Relaxed surfaces of ThNCl (P4/nmm)

Miller indices refer to the conventional cell with roughly a = 4.1 Å, c = 6.9 Å. A slab's termination, or an adsorbate's site, needn't be the most stable one. Unless it was free, the lattice is the bulk crystal's, which may come from another functional.

A (001) slab (4 Cl, 4 N and 4 Th atoms), relaxed in r2SCAN+rVV10:
12
Lattice="4.0794 0 0 0 4.0794 0 0 0 27.8502" pbc="T T F"
Cl 3.06 3.06 7.76
Th 1.02 1.02 9.3
N 3.06 1.02 10.452
N 1.02 3.06 10.452
Th 3.06 3.06 11.604
Cl 1.02 1.02 13.078
Cl 3.06 3.06 14.772
Th 1.02 1.02 16.246
N 3.06 1.02 17.398
N 1.02 3.06 17.398
Th 3.06 3.06 18.55
Cl 1.02 1.02 20.09

A (001) slab (6 Cl, 6 N and 6 Th atoms), relaxed in r2SCAN+rVV10 with the first 8 atoms held:
18
Lattice="4.0794 0 0 0 4.0794 0 0 0 34.8156" pbc="T T F"
Cl 1.02 1.02 13.075
Cl 3.06 3.06 14.775
Th 1.02 1.02 16.254
N 3.06 1.02 17.408
N 1.02 3.06 17.408
Th 3.06 3.06 18.561
Cl 1.02 1.02 20.04
Cl 3.06 3.06 21.741
Cl 3.06 3.06 7.76
Th 1.02 1.02 9.3
N 3.06 1.02 10.452
N 1.02 3.06 10.452
Th 3.06 3.06 11.604
Th 1.02 1.02 23.212
N 3.06 1.02 24.363
N 1.02 3.06 24.363
Th 3.06 3.06 25.516
Cl 1.02 1.02 27.056
